Relaxed structures: SrZr0.5Sn0.5O3/KTaO3 on SrZr0.5Sn0.5O3(001)

Each layer is strained to the substrate's lattice, and an alloy is one ordered cell. In a superlattice, the layers' middles were held while the interfaces relaxed.

Bulk SrZr0.5Sn0.5O3, strained in its (001) plane, started from a⁻a⁻c⁻ tilts (SrZr0.5Sn0.5O3), relaxed in r2SCAN:
{"group": "P-1", "cell": {"a": 5.765, "b": 5.768, "c": 5.768, "alpha": 90.0, "beta": 119.82, "gamma": 119.93}, "sites": [["O", "2i", 0.0019, 0.2116, 0.2939], ["O", "2i", 0.0702, 0.3246, 0.8213], ["O", "2i", 0.4966, 0.7872, 0.71], ["Sn", "1g", 0, 0.5, 0.5], ["Sr", "2i", 0.4921, 0.2423, 0.7411], ["Zr", "1a", 0, 0, 0]]}
